Relaxed structures: NbCoTe2

One point defect at a time was put into NbCoTe2: Co vacancy; Co-on-Nb antisite; Te vacancy (4-fold site). The perfect cell has 36 atoms. Its lattice was held, and the atoms relaxed.

A neutral Co vacancy in NbCoTe2 (P3m1), 36-atom cell, spin-polarized, relaxed in r2SCAN+rVV10:
{"group": "R3m", "cell": {"a": 11.961, "c": 20.659}, "sites": [["Co", "3a", 0, 0, 0.0028], ["Co", "3a", 0, 0, 0.3351], ["Co", "18c", 0.0006, 0.3357, 0.0013], ["Nb", "9b", 0.2124, 0.1062, 0.7053], ["Nb", "9b", 0.2216, 0.4432, 0.7096], ["Nb", "9b", 0.2219, 0.111, 0.3755], ["Te", "3a", 0, 0, 0.1237], ["Te", "3a", 0, 0, 0.4567], ["Te", "3a", 0, 0, 0.7894], ["Te", "9b", 0.1096, 0.2192, 0.6139], ["Te", "9b", 0.1109, 0.2217, 0.278], ["Te", "9b", 0.1109, 0.5555, 0.6128], ["Te", "18c", 0.0042, 0.3364, 0.4559]]}

A neutral Co vacancy in NbCoTe2 (P3m1), 36-atom cell, spin-polarized, relaxed in rVV10:
{"group": "R3m", "cell": {"a": 12.146, "c": 20.751}, "sites": [["Co", "3a", 0, 0, 0.0027], ["Co", "3a", 0, 0, 0.3346], ["Co", "18c", 0.0022, 0.3334, 0.3345], ["Nb", "9b", 0.2104, 0.1052, 0.7052], ["Nb", "9b", 0.2215, 0.4429, 0.7098], ["Nb", "9b", 0.2219, 0.111, 0.3756], ["Te", "3a", 0, 0, 0.1251], ["Te", "3a", 0, 0, 0.4581], ["Te", "3a", 0, 0, 0.7916], ["Te", "9b", 0.1087, 0.2175, 0.6124], ["Te", "9b", 0.1108, 0.5554, 0.6117], ["Te", "9b", 0.1111, 0.5555, 0.9436], ["Te", "18c", 0.0046, 0.3365, 0.4572]]}

A neutral Co-on-Nb antisite in NbCoTe2 (P3m1), 36-atom cell, spin-polarized, relaxed in r2SCAN+rVV10:
{"group": "R3m", "cell": {"a": 11.961, "c": 20.659}, "sites": [["Co", "3a", 0, 0, 0.5958], ["Co", "9b", 0.1105, 0.5553, 0.2213], ["Co", "9b", 0.1108, 0.2216, 0.224], ["Co", "9b", 0.111, 0.222, 0.8914], ["Nb", "3a", 0, 0, 0.2647], ["Nb", "3a", 0, 0, 0.9326], ["Nb", "18c", 0.0002, 0.3325, 0.5979], ["Te", "9b", 0.1078, 0.2156, 0.676], ["Te", "9b", 0.1108, 0.5554, 0.012], ["Te", "9b", 0.111, 0.2221, 0.0127], ["Te", "9b", 0.2209, 0.1105, 0.8349], ["Te", "9b", 0.2219, 0.4437, 0.168], ["Te", "9b", 0.222, 0.4441, 0.8345]]}

A neutral Co-on-Nb antisite in NbCoTe2 (P3m1), 36-atom cell, spin-polarized, relaxed in rVV10:
{"group": "R3m", "cell": {"a": 12.146, "c": 20.751}, "sites": [["Co", "3a", 0, 0, 0.6], ["Co", "9b", 0.1105, 0.2209, 0.5561], ["Co", "9b", 0.111, 0.222, 0.8908], ["Co", "9b", 0.1111, 0.2222, 0.2229], ["Nb", "3a", 0, 0, 0.2635], ["Nb", "3a", 0, 0, 0.9322], ["Nb", "18c", 0.0015, 0.3346, 0.2645], ["Te", "9b", 0.1075, 0.215, 0.6778], ["Te", "9b", 0.1107, 0.2214, 0.3462], ["Te", "9b", 0.1111, 0.2221, 0.0138], ["Te", "9b", 0.2218, 0.4435, 0.8326], ["Te", "9b", 0.2218, 0.1109, 0.5], ["Te", "9b", 0.2219, 0.4439, 0.5002]]}

A neutral Te vacancy (4-fold site) in NbCoTe2 (P3m1), 36-atom cell, relaxed in r2SCAN+rVV10:
{"group": "R3m", "cell": {"a": 11.961, "c": 20.659}, "sites": [["Co", "3a", 0, 0, 0.0015], ["Co", "3a", 0, 0, 0.3361], ["Co", "3a", 0, 0, 0.6695], ["Co", "18c", 0.0006, 0.3334, 0.3349], ["Nb", "9b", 0.2163, 0.1082, 0.7063], ["Nb", "9b", 0.2219, 0.4439, 0.0427], ["Nb", "9b", 0.222, 0.444, 0.7089], ["Te", "3a", 0, 0, 0.123], ["Te", "3a", 0, 0, 0.4572], ["Te", "9b", 0.1097, 0.5549, 0.2776], ["Te", "9b", 0.1109, 0.5554, 0.6121], ["Te", "9b", 0.111, 0.222, 0.2789], ["Te", "18c", 0.0005, 0.3276, 0.7895]]}

A neutral Te vacancy (4-fold site) in NbCoTe2 (P3m1), 36-atom cell, relaxed in rVV10:
{"group": "R3m", "cell": {"a": 12.146, "c": 20.751}, "sites": [["Co", "3a", 0, 0, 0.001], ["Co", "3a", 0, 0, 0.3356], ["Co", "3a", 0, 0, 0.6709], ["Co", "18c", 0.0002, 0.3339, 0.0013], ["Nb", "9b", 0.2175, 0.1087, 0.7067], ["Nb", "9b", 0.2219, 0.4438, 0.0427], ["Nb", "9b", 0.222, 0.444, 0.709], ["Te", "3a", 0, 0, 0.1242], ["Te", "3a", 0, 0, 0.4584], ["Te", "9b", 0.1105, 0.5552, 0.2768], ["Te", "9b", 0.111, 0.2219, 0.2776], ["Te", "9b", 0.1111, 0.5555, 0.6106], ["Te", "18c", 0.0006, 0.3277, 0.791]]}
